Relaxed structures from a DFT study of the reaction MoO2Br2* → MoOBr2* + O* on Mo(110) precovered with 3.6 Br per nm²

They can include metastable forms and reference structures, such as a clean host or a free molecule. Learned potentials proposed many of the starting structures, and made any amorphous part.

A slab (Br4Mo64), relaxed in rev-vdW-DF2 with the first 32 atoms held:
68
Lattice="10.9074 0 0 -3.6358 10.2836 0 0 0 22.5" pbc="T T F"
Mo 0 0 6
Mo 2.727 0 6
Mo 5.454 0 6
Mo 8.181 0 6
Mo -0.909 2.571 6
Mo 1.818 2.571 6
Mo 4.545 2.571 6
Mo 7.272 2.571 6
Mo -1.818 5.142 6
Mo 0.909 5.142 6
Mo 3.636 5.142 6
Mo 6.363 5.142 6
Mo -2.727 7.713 6
Mo 0 7.713 6
Mo 2.727 7.713 6
Mo 5.454 7.713 6
Mo 0.909 1.285 8.226
Mo 3.636 1.285 8.226
Mo 6.363 1.285 8.226
Mo 9.089 1.285 8.226
Mo 0 3.856 8.226
Mo 2.727 3.856 8.226
Mo 5.454 3.856 8.226
Mo 8.181 3.856 8.226
Mo -0.909 6.427 8.226
Mo 1.818 6.427 8.226
Mo 4.545 6.427 8.226
Mo 7.272 6.427 8.226
Mo -1.818 8.998 8.226
Mo 0.909 8.998 8.226
Mo 3.636 8.998 8.226
Mo 6.363 8.998 8.226
Mo -0.001 0.019 10.441
Mo 1.816 2.558 10.434
Mo 0.001 7.726 10.432
Mo 1.818 10.265 10.442
Mo 2.726 0 10.462
Mo 8.181 -0.001 10.469
Mo 4.543 2.566 10.468
Mo 7.258 2.574 10.462
Mo 9.982 2.582 10.485
Mo 0.908 5.142 10.486
Mo 3.625 5.133 10.459
Mo 6.362 5.141 10.486
Mo -1.808 5.151 10.46
Mo -2.727 7.717 10.469
Mo 2.743 7.702 10.485
Mo 5.467 7.709 10.463
Mo 9.135 1.216 12.596
Mo 0.907 1.275 12.614
Mo 3.611 1.301 12.576
Mo 6.397 1.265 12.64
Mo 0.069 3.765 12.596
Mo 5.422 3.875 12.602
Mo 7.3 6.409 12.601
Mo 1.745 6.518 12.597
Mo -1.795 8.982 12.575
Mo 0.908 9.008 12.613
Mo 6.328 9.02 12.643
Mo 3.589 9.067 12.595
Mo 2.761 3.828 12.651
Mo 8.171 3.86 12.715
Mo 4.552 6.418 12.716
Mo -0.942 6.454 12.652
Br -1.088 4.784 14.726
Br 2.902 5.505 14.727
Br 6.585 2.899 14.75
Br 6.136 7.385 14.75
